Relaxed point defects in K8Bi7SbO24 (R3)

Each is one defect in a periodic cell, named by the atoms that it adds and removes. Nearby atoms may have rearranged, and its site needn't be the most stable one. Unless it was free, the lattice is the bulk crystal's, which may come from another functional.

O in place of one Sb atom (Bi14K16O49Sb, charge -3), loosely relaxed in r2SCAN:
80
Lattice="-5.6564 -9.7973 0 -11.3129 0 0 0 -6.5315 -12.182" pbc="T T T"
K -8.335 -14.86 -11.77
K -14.413 -14.755 -11.79
K -5.679 -9.842 -11.702
K -11.2 -9.58 -11.75
O -12.172 -14.892 -10.695
O -9.272 -12.964 -10.478
O -12.428 -11.356 -10.473
O -6.05 -14.663 -10.435
O -15.222 -12.706 -10.405
O -12.587 -7.795 -10.397
O -9.612 -7.068 -10.428
O -4.013 -6.81 -10.385
O -9.068 -9.912 -10.324
O -6.813 -8.053 -10.291
O -6.595 -11.708 -10.216
O -3.615 -9.644 -10.225
Bi -5.876 -6.405 -9.36
Bi -14.007 -11.337 -9.294
Bi -11.29 -6.568 -9.258
Bi -8.509 -11.672 -9.165
Bi -5.509 -13.074 -9.048
Bi -8.51 -8.348 -9.041
Bi -2.936 -8.027 -9.032
O -11.661 -13.216 -8.254
O -10.333 -7.967 -7.957
O -1.71 -6.644 -7.977
O -10.536 -5.029 -7.996
O -15.531 -11.835 -7.871
O -7.838 -9.934 -7.888
O -4.619 -7.441 -7.86
O -7.468 -6.898 -7.931
O -7.128 -12.828 -7.803
O -12.894 -12.681 -7.758
O -13.657 -9.687 -7.846
O -5.821 -4.716 -7.738
O -9.764 -11.956 -7.598
K -5.504 -9.767 -6.776
K -3.238 -4.708 -6.828
K -11.281 -10.104 -6.713
K -8.428 -4.889 -6.556
K -11.371 -6.533 -5.735
K -14.156 -11.366 -5.612
K -8.279 -11.379 -5.602
K -5.762 -6.592 -5.632
O -6.101 -11.308 -4.278
O -15.387 -9.482 -4.284
O -9.688 -9.543 -4.292
O -6.703 -8.6 -4.285
O -12.455 -8.497 -4.312
O -9.048 -6.535 -4.289
O -3.427 -6.423 -4.317
O -12.413 -4.551 -4.287
O -9.499 -3.606 -4.263
O -3.88 -3.529 -4.259
O -11.946 -11.397 -4.245
O -6.776 -4.646 -4.239
Bi -8.472 -8.245 -3.159
Bi -14.208 -8.123 -3.172
Bi -5.64 -3.26 -3.117
Bi -11.236 -3.208 -3.131
Bi -11.37 -9.768 -2.971
Sb -5.641 -9.79 -3.045
Bi -8.466 -4.958 -2.951
Bi -2.769 -4.853 -2.993
O -7.32 -9.635 -1.966
O -4.677 -8.412 -1.971
O -13.17 -9.473 -1.883
O -7.843 -6.665 -1.859
O -13.552 -6.563 -1.854
O -1.618 -3.463 -1.859
O -10.617 -1.513 -1.934
O -10.154 -8.449 -1.841
O -10.203 -4.547 -1.809
O -4.497 -4.521 -1.809
O -7.291 -3.637 -1.791
O -5.139 -1.643 -1.796
K -5.681 -6.437 -0.408
K -8.386 -1.679 -0.41
K -2.898 -1.686 -0.405
K -11.264 -6.469 -0.031

O in place of one Sb atom (Bi14K16O49Sb, charge +2, atomic moments summing to 2.5 μB), loosely relaxed in r2SCAN:
80
Lattice="-5.6564 -9.7973 0 -11.3129 0 0 0 -6.5315 -12.182" pbc="T T T"
K -8.446 -14.66 -11.817
K -14.347 -14.616 -11.766
K -5.793 -9.933 -11.786
K -11.204 -9.751 -11.847
O -11.99 -14.829 -10.663
O -12.365 -11.873 -10.637
O -6.175 -14.803 -10.466
O -3.553 -9.587 -10.458
O -6.98 -11.999 -10.44
O -6.751 -7.945 -10.372
O -9.509 -6.956 -10.387
O -3.843 -6.8 -10.388
O -4.178 -12.534 -10.338
O -9.061 -9.836 -10.31
O -12.435 -8.006 -10.325
O -9.648 -13.18 -9.917
Bi -13.951 -11.259 -9.695
Bi -5.626 -6.521 -9.319
Bi -5.784 -13.215 -9.166
Bi -11.24 -6.651 -9.245
Bi -8.534 -11.457 -9.092
Bi -8.402 -8.195 -9.05
Bi -2.826 -8.092 -9.062
O -10.736 -13.422 -9.041
O -4.823 -4.753 -8.24
O -13.632 -9.924 -8.067
O -7.254 -6.741 -7.974
O -10.676 -4.983 -8.013
O -7.822 -9.851 -7.884
O -10.122 -7.837 -7.882
O -4.54 -7.724 -7.9
O -1.596 -6.839 -7.909
O -7.24 -12.63 -7.801
O -14.388 -12.387 -7.718
O -10.114 -11.625 -7.685
O -15.69 -12.268 -7.432
K -5.561 -9.828 -6.504
K -11.414 -9.686 -6.506
K -8.488 -4.973 -6.485
K -2.776 -4.868 -6.491
K -11.302 -6.523 -5.551
K -5.637 -6.528 -5.567
K -8.464 -11.382 -5.482
K -14.057 -11.326 -5.322
O -11.756 -11.352 -4.291
O -9.655 -9.416 -4.292
O -12.45 -8.526 -4.264
O -8.999 -6.486 -4.298
O -3.366 -6.472 -4.266
O -6.809 -4.552 -4.301
O -12.454 -4.546 -4.271
O -9.584 -3.595 -4.31
O -3.898 -3.616 -4.272
O -6.214 -11.257 -4.217
O -15.381 -9.489 -4.207
O -6.634 -8.515 -4.221
Bi -14.174 -8.151 -3.098
Bi -8.42 -8.164 -3.145
Bi -11.296 -3.187 -3.138
Bi -5.628 -3.245 -3.129
Sb -5.64 -9.77 -2.973
Bi -8.483 -4.877 -2.99
Bi -11.292 -9.759 -2.936
Bi -2.795 -4.871 -2.946
O -7.28 -9.48 -1.882
O -4.577 -8.501 -1.858
O -7.329 -3.534 -1.854
O -10.689 -1.542 -1.896
O -13.038 -9.397 -1.784
O -10.073 -8.475 -1.804
O -13.617 -6.554 -1.774
O -7.92 -6.551 -1.827
O -10.21 -4.512 -1.838
O -4.544 -4.527 -1.806
O -1.64 -3.509 -1.817
O -5.121 -1.655 -1.785
K -5.672 -6.534 -0.597
K -11.295 -6.551 -0.518
K -8.453 -1.594 -0.509
K -2.838 -1.569 -0.527

O in place of one Sb atom (Bi14K16O49Sb, charge -2, atomic moments summing to 0.9 μB), loosely relaxed in r2SCAN:
80
Lattice="-5.6564 -9.7973 0 -11.3129 0 0 0 -6.5315 -12.182" pbc="T T T"
K -14.387 -14.755 -11.779
K -8.342 -14.834 -11.765
K -11.219 -9.59 -11.752
K -5.675 -9.852 -11.721
O -12.165 -14.881 -10.639
O -12.421 -11.382 -10.466
O -6.058 -14.654 -10.429
O -9.341 -12.999 -10.406
O -15.219 -12.699 -10.41
O -12.581 -7.795 -10.39
O -9.609 -7.062 -10.419
O -4.006 -6.805 -10.391
O -9.086 -9.915 -10.321
O -6.812 -8.076 -10.286
O -6.607 -11.716 -10.243
O -3.619 -9.64 -10.226
Bi -5.856 -6.43 -9.359
Bi -14.006 -11.327 -9.305
Bi -11.293 -6.559 -9.255
Bi -8.51 -11.668 -9.198
Bi -5.511 -13.063 -9.056
Bi -8.514 -8.343 -9.04
Bi -2.931 -8.028 -9.034
O -11.586 -13.195 -8.3
O -1.704 -6.659 -7.968
O -10.558 -5.01 -7.99
O -15.509 -11.854 -7.866
O -7.916 -9.975 -7.876
O -13.651 -9.694 -7.856
O -10.318 -7.947 -7.95
O -4.62 -7.439 -7.863
O -7.443 -6.897 -7.933
O -7.167 -12.801 -7.824
O -12.789 -12.638 -7.76
O -5.741 -4.684 -7.749
O -9.857 -11.969 -7.607
K -5.532 -9.779 -6.801
K -3.191 -4.74 -6.806
K -11.294 -10.033 -6.679
K -8.409 -4.862 -6.587
K -11.365 -6.525 -5.726
K -14.154 -11.367 -5.608
K -8.312 -11.407 -5.594
K -5.748 -6.589 -5.621
O -6.121 -11.311 -4.274
O -15.386 -9.487 -4.279
O -9.673 -9.542 -4.286
O -6.704 -8.594 -4.281
O -12.447 -8.498 -4.305
O -9.042 -6.531 -4.296
O -3.422 -6.441 -4.31
O -12.423 -4.554 -4.293
O -6.787 -4.635 -4.251
O -9.517 -3.605 -4.268
O -3.894 -3.551 -4.265
O -11.937 -11.392 -4.245
Bi -8.466 -8.233 -3.155
Bi -14.199 -8.137 -3.163
Bi -5.648 -3.262 -3.122
Bi -11.256 -3.214 -3.132
Bi -11.358 -9.767 -2.971
Sb -5.644 -9.791 -3.044
Bi -8.473 -4.951 -2.963
Bi -2.773 -4.864 -2.996
O -7.316 -9.61 -1.956
O -4.657 -8.433 -1.962
O -13.147 -9.478 -1.874
O -13.554 -6.567 -1.852
O -7.843 -6.646 -1.863
O -1.638 -3.47 -1.861
O -10.64 -1.526 -1.933
O -10.149 -8.448 -1.841
O -10.21 -4.553 -1.819
O -4.51 -4.531 -1.823
O -7.304 -3.623 -1.804
O -5.128 -1.648 -1.808
K -5.664 -6.461 -0.423
K -8.4 -1.671 -0.415
K -2.89 -1.672 -0.409
K -11.28 -6.489 -0.012

K in place of one O atom (Bi14K17O47Sb2, charge +1), loosely relaxed in r2SCAN:
80
Lattice="-5.6564 -9.7973 0 -11.3129 0 0 0 -6.5315 -12.182" pbc="T T T"
K -8.471 -14.767 -11.765
K -11.424 -9.819 -11.766
K -14.056 -14.508 -11.707
K -5.498 -9.738 -11.711
O -12.372 -7.571 -10.658
O -6.176 -14.433 -10.506
O -4.054 -6.978 -10.5
O -3.169 -9.78 -10.38
O -9.348 -6.718 -10.426
O -11.89 -14.638 -10.327
O -9.668 -12.909 -10.304
O -15.294 -12.674 -10.337
O -12.251 -11.866 -10.296
O -6.785 -11.603 -10.313
O -9.205 -9.741 -10.344
O -6.834 -8.001 -10.304
Bi -11.158 -6.373 -9.561
Bi -14.008 -11.473 -9.162
Bi -8.604 -11.438 -9.228
Bi -2.743 -8.114 -9.174
Bi -5.676 -6.576 -9.24
Sb -11.288 -13.17 -9.095
Bi -5.682 -12.924 -9.057
Bi -8.517 -8.174 -9.053
O -10.413 -7.735 -8.102
O -12.938 -12.925 -8.005
O -10.248 -11.904 -7.957
O -11.095 -4.99 -7.955
O -5.025 -4.929 -8.011
O -7.4 -12.601 -7.883
O -4.619 -7.824 -7.919
O -7.391 -6.82 -7.914
O -4.402 -11.82 -7.822
O -13.491 -9.957 -7.841
O -8.184 -9.841 -7.824
K -5.821 -9.876 -6.655
K -8.649 -4.868 -6.705
K -11.086 -9.866 -6.642
K -2.847 -4.753 -6.606
K -14.21 -8.274 -6.069
K -5.828 -6.381 -5.654
K -14.055 -11.632 -5.603
K -8.461 -11.436 -5.572
K -11.114 -6.453 -5.532
O -8.823 -6.498 -4.373
O -6.885 -4.397 -4.369
O -9.674 -3.724 -4.372
O -6.188 -11.284 -4.256
O -11.836 -11.246 -4.301
O -9.572 -9.409 -4.331
O -12.526 -4.575 -4.329
O -3.959 -3.609 -4.343
O -6.491 -8.519 -4.23
O -12.399 -8.358 -4.181
O -3.465 -6.544 -4.208
O -15.211 -9.619 -4.103
Bi -8.311 -8.162 -3.176
Bi -11.325 -3.233 -3.17
Bi -5.668 -3.172 -3.168
Sb -5.575 -9.827 -2.991
Bi -11.227 -9.693 -2.976
Bi -8.468 -4.877 -3.007
Bi -2.859 -4.863 -3.002
Bi -14.145 -8.159 -2.934
O -7.245 -9.533 -1.94
O -10.005 -8.404 -1.864
O -7.827 -6.542 -1.864
O -10.228 -4.557 -1.877
O -4.584 -4.486 -1.868
O -7.332 -3.506 -1.865
O -1.681 -3.512 -1.881
O -10.692 -1.613 -1.913
O -5.039 -1.611 -1.865
O -4.57 -8.553 -1.794
O -12.923 -9.371 -1.713
O -13.614 -6.484 -1.749
K -11.244 -6.545 -0.462
K -5.606 -6.447 -0.501
K -8.469 -1.606 -0.456
K -2.803 -1.573 -0.539

K in place of one O atom (Bi14K17O47Sb2, charge +3), loosely relaxed in r2SCAN:
80
Lattice="-5.6564 -9.7973 0 -11.3129 0 0 0 -6.5315 -12.182" pbc="T T T"
K -5.754 -9.796 -11.861
K -14.076 -14.699 -11.767
K -8.452 -14.698 -11.802
K -11.373 -9.736 -11.749
O -3.386 -10.049 -10.6
O -4.087 -6.976 -10.557
O -6.238 -14.58 -10.369
O -9.473 -6.873 -10.416
O -11.931 -14.562 -10.303
O -9.661 -12.901 -10.289
O -12.227 -11.813 -10.275
O -6.746 -11.725 -10.324
O -9.123 -9.778 -10.339
O -6.806 -7.948 -10.305
O -15.25 -12.97 -10.24
O -12.599 -7.68 -10.106
Bi -3.106 -8.413 -9.421
Bi -11.138 -6.402 -9.343
Bi -14.025 -11.605 -9.227
Bi -8.541 -11.47 -9.215
Bi -5.74 -6.486 -9.246
Sb -11.244 -13.117 -9.071
Bi -5.673 -12.977 -9.002
Bi -8.488 -8.222 -9.034
O -13.544 -9.789 -8.094
O -10.332 -7.757 -7.967
O -4.501 -7.798 -7.99
O -5.016 -4.928 -8.011
O -12.877 -12.823 -7.939
O -10.185 -11.895 -7.929
O -4.384 -11.711 -7.893
O -7.359 -6.836 -7.901
O -7.368 -12.626 -7.843
O -8.069 -9.867 -7.838
O -11.007 -4.963 -7.82
K -11.137 -9.908 -6.594
K -8.546 -4.861 -6.613
K -5.771 -9.85 -6.546
K -2.903 -4.674 -6.475
K -14.076 -8.173 -6.108
K -14.129 -11.612 -5.517
K -8.433 -11.374 -5.52
K -5.835 -6.406 -5.54
K -11.069 -6.406 -5.4
O -8.752 -6.497 -4.359
O -6.89 -4.372 -4.375
O -9.694 -3.764 -4.356
O -11.858 -11.22 -4.306
O -9.594 -9.38 -4.319
O -12.548 -4.573 -4.275
O -3.932 -3.544 -4.287
O -6.155 -11.308 -4.247
O -15.24 -9.56 -4.161
O -6.529 -8.558 -4.229
O -12.403 -8.335 -4.181
O -3.464 -6.51 -4.213
Bi -5.683 -3.148 -3.181
Bi -8.318 -8.161 -3.145
Bi -11.325 -3.251 -3.131
Sb -5.579 -9.832 -2.993
Bi -11.243 -9.674 -2.972
Bi -14.161 -8.14 -2.955
Bi -8.459 -4.878 -2.984
Bi -2.879 -4.851 -2.948
O -7.233 -9.521 -1.911
O -4.633 -4.485 -1.862
O -7.354 -3.475 -1.882
O -10.713 -1.607 -1.888
O -5.096 -1.595 -1.851
O -4.562 -8.583 -1.799
O -10.015 -8.404 -1.835
O -7.81 -6.539 -1.836
O -10.205 -4.54 -1.831
O -1.66 -3.546 -1.81
O -12.947 -9.366 -1.736
O -13.686 -6.496 -1.708
K -2.841 -1.572 -0.661
K -11.299 -6.517 -0.495
K -5.556 -6.52 -0.487
K -8.492 -1.592 -0.521

K in place of one O atom (Bi14K17O47Sb2, charge -1), loosely relaxed in r2SCAN:
80
Lattice="-5.6564 -9.7973 0 -11.3129 0 0 0 -6.5315 -12.182" pbc="T T T"
K -11.405 -9.759 -11.753
K -8.385 -14.838 -11.733
K -5.576 -9.672 -11.688
K -14.175 -14.707 -11.631
O -1.244 -7.626 -10.777
O -4.189 -7.001 -10.573
O -6.128 -14.422 -10.423
O -3.241 -9.84 -10.432
O -11.943 -14.6 -10.291
O -9.624 -12.941 -10.289
O -15.192 -12.729 -10.307
O -12.178 -11.819 -10.271
O -6.709 -11.598 -10.296
O -9.206 -9.781 -10.315
O -6.953 -7.921 -10.318
O -9.607 -6.845 -10.319
Bi -2.802 -8.126 -9.296
Bi -11.406 -6.462 -9.317
Bi -13.969 -11.46 -9.174
Bi -8.531 -11.449 -9.226
Bi -5.736 -6.566 -9.228
Sb -11.247 -13.152 -9.08
Bi -5.605 -12.943 -9.021
Bi -8.589 -8.167 -8.991
O -12.881 -12.878 -7.972
O -4.996 -4.93 -8.019
O -7.362 -12.595 -7.871
O -10.182 -11.917 -7.941
O -4.359 -11.702 -7.85
O -13.409 -9.923 -7.901
O -4.693 -7.819 -7.918
O -7.406 -6.782 -7.899
O -8.09 -9.857 -7.839
O -10.291 -7.793 -7.839
O -10.942 -4.823 -7.807
K -8.584 -4.846 -6.67
K -11.102 -9.94 -6.6
K -5.798 -9.869 -6.639
K -2.819 -4.728 -6.599
K -2.871 -8.242 -6.134
K -14.08 -11.626 -5.608
K -8.452 -11.418 -5.589
K -5.841 -6.406 -5.649
K -11.072 -6.448 -5.536
O -9.653 -3.746 -4.352
O -6.19 -11.32 -4.268
O -11.876 -11.242 -4.277
O -9.593 -9.432 -4.302
O -8.801 -6.517 -4.35
O -12.535 -4.613 -4.314
O -6.871 -4.418 -4.338
O -3.951 -3.58 -4.31
O -6.507 -8.554 -4.239
O -12.423 -8.342 -4.174
O -3.495 -6.54 -4.211
O -15.234 -9.617 -4.143
Bi -8.317 -8.188 -3.157
Bi -11.318 -3.273 -3.169
Bi -5.683 -3.163 -3.146
Sb -5.587 -9.86 -3.012
Bi -11.259 -9.679 -2.955
Bi -8.455 -4.905 -2.97
Bi -2.874 -4.873 -2.981
Bi -14.183 -8.163 -2.939
O -7.261 -9.601 -1.96
O -10.237 -4.602 -1.861
O -1.658 -3.55 -1.863
O -10.668 -1.633 -1.939
O -4.617 -8.578 -1.811
O -10.016 -8.395 -1.841
O -7.781 -6.581 -1.844
O -4.588 -4.456 -1.833
O -7.349 -3.506 -1.836
O -5.109 -1.593 -1.83
O -12.97 -9.374 -1.703
O -13.688 -6.51 -1.71
K -2.854 -1.637 -0.594
K -11.306 -6.568 -0.42
K -5.561 -6.45 -0.436
K -8.52 -1.618 -0.411

K in place of one O atom (Bi14K17O47Sb2, charge +2, atomic moments summing to 0.8 μB), loosely relaxed in r2SCAN:
80
Lattice="-5.6564 -9.7973 0 -11.3129 0 0 0 -6.5315 -12.182" pbc="T T T"
K -8.469 -14.721 -11.786
K -14.053 -14.61 -11.762
K -11.394 -9.791 -11.768
K -5.649 -9.756 -11.823
O -4.095 -6.962 -10.561
O -3.311 -9.942 -10.525
O -6.233 -14.49 -10.422
O -12.457 -7.652 -10.381
O -9.404 -6.776 -10.415
O -11.913 -14.592 -10.321
O -15.273 -12.856 -10.288
O -9.661 -12.894 -10.299
O -12.236 -11.847 -10.307
O -6.77 -11.641 -10.318
O -9.179 -9.743 -10.334
O -6.828 -7.967 -10.308
Bi -11.145 -6.366 -9.438
Bi -2.935 -8.288 -9.338
Bi -5.709 -6.522 -9.254
Bi -14.017 -11.547 -9.223
Bi -8.578 -11.437 -9.22
Sb -11.265 -13.136 -9.09
Bi -5.683 -12.927 -9.028
Bi -8.501 -8.186 -9.037
O -12.911 -12.871 -7.982
O -13.464 -9.867 -8.018
O -4.56 -7.81 -7.965
O -10.348 -7.704 -8.008
O -5.014 -4.921 -8.023
O -7.385 -12.587 -7.857
O -10.225 -11.889 -7.949
O -4.388 -11.725 -7.874
O -7.354 -6.826 -7.902
O -11.049 -4.943 -7.877
O -8.143 -9.843 -7.822
K -8.595 -4.871 -6.661
K -11.086 -9.86 -6.628
K -5.816 -9.851 -6.59
K -2.85 -4.725 -6.565
K -14.14 -8.257 -6.11
K -14.064 -11.623 -5.585
K -5.807 -6.371 -5.601
K -8.462 -11.424 -5.545
K -11.097 -6.425 -5.466
O -8.798 -6.482 -4.363
O -6.9 -4.378 -4.384
O -9.681 -3.713 -4.363
O -11.817 -11.24 -4.327
O -9.558 -9.389 -4.332
O -12.533 -4.56 -4.314
O -3.955 -3.617 -4.345
O -6.191 -11.278 -4.243
O -6.495 -8.512 -4.222
O -12.389 -8.369 -4.207
O -3.438 -6.543 -4.232
O -15.221 -9.601 -4.14
Bi -8.308 -8.143 -3.163
Bi -11.331 -3.229 -3.155
Bi -5.668 -3.17 -3.193
Sb -5.571 -9.816 -2.992
Bi -11.215 -9.692 -2.992
Bi -14.133 -8.163 -2.963
Bi -8.468 -4.861 -2.998
Bi -2.863 -4.869 -2.992
O -7.225 -9.495 -1.917
O -10.006 -8.405 -1.86
O -10.22 -4.535 -1.858
O -4.61 -4.508 -1.887
O -7.334 -3.477 -1.882
O -1.68 -3.529 -1.858
O -10.716 -1.6 -1.894
O -5.035 -1.614 -1.886
O -4.542 -8.565 -1.802
O -13.621 -6.499 -1.753
O -7.825 -6.522 -1.848
O -12.919 -9.386 -1.744
K -2.805 -1.562 -0.614
K -11.257 -6.531 -0.486
K -5.581 -6.497 -0.488
K -8.491 -1.595 -0.489

K in place of one Bi atom (Bi13K17O48Sb2, charge -4), relaxed in r2SCAN:
80
Lattice="-5.6564 -9.7973 0 -11.3129 0 0 0 -6.5315 -12.182" pbc="T T T"
K -11.33 -9.773 -11.755
K -14.337 -14.668 -11.658
K -8.324 -14.515 -11.655
K -5.583 -10.02 -11.674
O -5.96 -14.702 -10.486
O -4.042 -12.52 -10.481
O -6.939 -11.992 -10.487
O -3.463 -6.731 -10.475
O -3.405 -9.596 -10.362
O -6.946 -8.394 -10.425
O -12.359 -14.144 -10.252
O -9.384 -6.933 -10.312
O -9.862 -13 -10.197
O -9.291 -9.927 -10.242
O -12.263 -7.982 -10.249
O -12.271 -11.481 -10.126
K -5.704 -6.474 -9.377
Bi -8.636 -11.615 -9.216
Bi -14.162 -11.24 -9.232
Bi -11.115 -6.575 -9.229
Bi -5.641 -13.063 -9.132
Bi -8.357 -8.369 -8.97
Bi -2.765 -7.941 -9.011
Sb -11.528 -13.007 -8.95
O -7.438 -12.987 -8.014
O -4.645 -11.579 -8.013
O -10.479 -4.863 -8.023
O -13.191 -12.534 -7.89
O -10.3 -11.784 -7.899
O -7.894 -10.176 -7.892
O -13.609 -9.714 -7.873
O -10.165 -7.911 -7.886
O -1.43 -6.633 -7.922
O -4.121 -7.529 -7.565
O -5.536 -4.566 -7.636
O -7.351 -7.384 -7.519
K -5.635 -9.479 -6.752
K -8.177 -5.027 -6.813
K -3.136 -5.05 -6.769
K -11.347 -9.815 -6.607
K -5.674 -6.5 -5.751
K -8.419 -11.559 -5.726
K -14.258 -11.441 -5.734
K -11.249 -6.417 -5.736
O -9.051 -6.549 -4.278
O -3.439 -6.511 -4.265
O -6.848 -4.609 -4.289
O -12.501 -4.549 -4.305
O -9.616 -3.622 -4.302
O -3.955 -3.601 -4.291
O -11.977 -11.352 -4.247
O -6.25 -11.276 -4.223
O -15.324 -9.6 -4.193
O -9.586 -9.588 -4.248
O -6.587 -8.497 -4.193
O -12.365 -8.435 -4.235
Bi -14.159 -8.185 -3.121
Bi -8.41 -8.217 -3.14
Bi -5.698 -3.257 -3.147
Bi -11.332 -3.217 -3.139
Bi -11.295 -9.781 -2.951
Sb -5.622 -9.801 -3.002
Bi -8.516 -4.925 -2.997
Bi -2.844 -4.895 -2.995
O -7.265 -9.538 -1.893
O -4.578 -8.517 -1.888
O -4.6 -4.581 -1.862
O -10.692 -1.574 -1.905
O -13.053 -9.456 -1.798
O -10.096 -8.453 -1.817
O -13.601 -6.571 -1.809
O -7.868 -6.591 -1.85
O -10.271 -4.583 -1.847
O -7.365 -3.57 -1.839
O -1.697 -3.519 -1.844
O -5.065 -1.686 -1.833
K -5.623 -6.561 -0.507
K -2.803 -1.565 -0.376
K -11.375 -6.558 -0.291
K -8.479 -1.681 -0.347

K in place of one Bi atom (Bi13K17O48Sb2, charge -2, atomic moments summing to 1.7 μB), loosely relaxed in r2SCAN:
80
Lattice="-5.6564 -9.7973 0 -11.3129 0 0 0 -6.5315 -12.182" pbc="T T T"
K -11.404 -9.819 -11.768
K -14.434 -14.697 -11.724
K -8.305 -14.472 -11.663
K -5.567 -10.052 -11.696
O -5.969 -14.762 -10.451
O -4.07 -12.557 -10.464
O -6.971 -12.042 -10.498
O -6.901 -8.325 -10.498
O -3.293 -6.715 -10.451
O -3.362 -9.628 -10.367
O -9.307 -9.983 -10.29
O -9.408 -6.966 -10.337
O -12.526 -14.026 -10.167
O -12.347 -11.679 -10.19
O -9.922 -13.054 -10.119
O -12.164 -8.13 -10.073
K -5.612 -6.348 -9.645
Bi -8.631 -11.648 -9.217
Bi -14.221 -11.281 -9.205
Bi -11.107 -6.599 -9.164
Bi -5.671 -13.105 -9.126
Bi -8.35 -8.42 -9.126
Bi -2.76 -7.987 -8.981
Sb -11.507 -12.96 -8.813
O -7.469 -12.994 -8.002
O -4.678 -11.623 -8.003
O -7.849 -10.141 -7.973
O -10.517 -4.883 -7.982
O -10.293 -11.701 -7.865
O -13.173 -12.489 -7.82
O -13.655 -9.755 -7.847
O -9.889 -7.772 -7.799
O -12.707 -6.786 -7.796
O -4.28 -7.547 -7.687
O -5.558 -4.635 -7.672
O -7.21 -7.383 -7.624
K -3.127 -5.096 -6.781
K -8.184 -5.034 -6.816
K -5.614 -9.554 -6.671
K -11.353 -9.652 -6.611
K -8.432 -11.521 -5.719
K -14.242 -11.44 -5.674
K -5.635 -6.48 -5.691
K -11.246 -6.348 -5.648
O -9.021 -6.546 -4.294
O -3.407 -6.507 -4.272
O -6.87 -4.577 -4.314
O -12.532 -4.501 -4.315
O -9.647 -3.632 -4.32
O -3.972 -3.602 -4.314
O -11.965 -11.328 -4.248
O -6.238 -11.254 -4.238
O -15.315 -9.573 -4.187
O -9.582 -9.564 -4.236
O -6.592 -8.481 -4.193
O -12.351 -8.418 -4.21
Bi -5.704 -3.244 -3.164
Bi -14.147 -8.171 -3.109
Bi -8.405 -8.201 -3.126
Bi -11.347 -3.194 -3.146
Sb -5.62 -9.784 -3
Bi -8.528 -4.91 -3.013
Bi -2.858 -4.878 -3.004
Bi -11.286 -9.775 -2.94
O -7.255 -9.509 -1.883
O -4.569 -8.508 -1.882
O -10.283 -4.569 -1.863
O -4.618 -4.585 -1.885
O -7.37 -3.568 -1.859
O -1.713 -3.509 -1.852
O -10.717 -1.567 -1.901
O -13.033 -9.424 -1.773
O -10.085 -8.46 -1.794
O -7.893 -6.561 -1.846
O -13.609 -6.544 -1.806
O -5.073 -1.689 -1.829
K -5.645 -6.557 -0.532
K -8.499 -1.69 -0.434
K -2.807 -1.548 -0.399
K -11.362 -6.557 -0.345

K in place of one Bi atom (Bi13K17O48Sb2, charge -3, atomic moments summing to 0.8 μB), loosely relaxed in r2SCAN:
80
Lattice="-5.6564 -9.7973 0 -11.3129 0 0 0 -6.5315 -12.182" pbc="T T T"
K -11.336 -9.783 -11.767
K -14.372 -14.67 -11.669
K -8.318 -14.467 -11.657
K -5.582 -10.054 -11.682
O -5.966 -14.716 -10.473
O -4.061 -12.52 -10.476
O -6.964 -12.005 -10.483
O -6.945 -8.413 -10.457
O -3.359 -6.7 -10.459
O -3.417 -9.584 -10.345
O -9.39 -6.938 -10.321
O -12.4 -14.148 -10.196
O -9.897 -12.984 -10.183
O -12.318 -11.522 -10.162
O -9.322 -9.936 -10.221
O -12.227 -8.038 -10.184
K -5.646 -6.497 -9.506
Bi -8.639 -11.611 -9.2
Bi -14.201 -11.239 -9.22
Bi -11.108 -6.579 -9.208
Bi -5.663 -13.07 -9.128
Bi -8.344 -8.366 -9.009
Bi -2.745 -7.955 -8.99
Sb -11.537 -12.957 -8.938
O -7.46 -12.982 -8.003
O -4.664 -11.59 -8.006
O -10.499 -4.859 -8.011
O -13.197 -12.532 -7.887
O -10.308 -11.797 -7.861
O -7.908 -10.151 -7.886
O -13.62 -9.734 -7.854
O -10.085 -7.859 -7.852
O -12.72 -6.682 -7.873
O -5.549 -4.594 -7.694
O -4.153 -7.519 -7.601
O -7.294 -7.34 -7.584
K -3.131 -5.068 -6.778
K -8.201 -5.032 -6.811
K -5.628 -9.485 -6.744
K -11.332 -9.763 -6.604
K -8.405 -11.554 -5.71
K -14.256 -11.446 -5.718
K -5.671 -6.504 -5.741
K -11.239 -6.391 -5.705
O -9.03 -6.559 -4.287
O -3.436 -6.508 -4.266
O -6.849 -4.6 -4.298
O -12.517 -4.536 -4.312
O -9.626 -3.641 -4.313
O -3.966 -3.597 -4.296
O -11.977 -11.343 -4.242
O -6.23 -11.28 -4.232
O -15.311 -9.591 -4.194
O -9.582 -9.588 -4.24
O -6.587 -8.504 -4.198
O -12.354 -8.424 -4.223
Bi -14.152 -8.178 -3.119
Bi -8.401 -8.22 -3.135
Bi -5.704 -3.251 -3.147
Bi -11.335 -3.221 -3.143
Sb -5.612 -9.804 -3.006
Bi -8.517 -4.93 -3.008
Bi -2.852 -4.887 -3.001
Bi -11.289 -9.777 -2.946
O -7.254 -9.538 -1.894
O -4.568 -8.522 -1.887
O -7.865 -6.585 -1.855
O -10.276 -4.596 -1.859
O -4.606 -4.582 -1.87
O -10.693 -1.584 -1.91
O -13.038 -9.433 -1.785
O -10.084 -8.46 -1.806
O -13.609 -6.557 -1.809
O -7.376 -3.573 -1.849
O -1.703 -3.517 -1.849
O -5.073 -1.687 -1.827
K -5.623 -6.567 -0.516
K -8.48 -1.676 -0.374
K -2.801 -1.559 -0.377
K -11.385 -6.576 -0.312
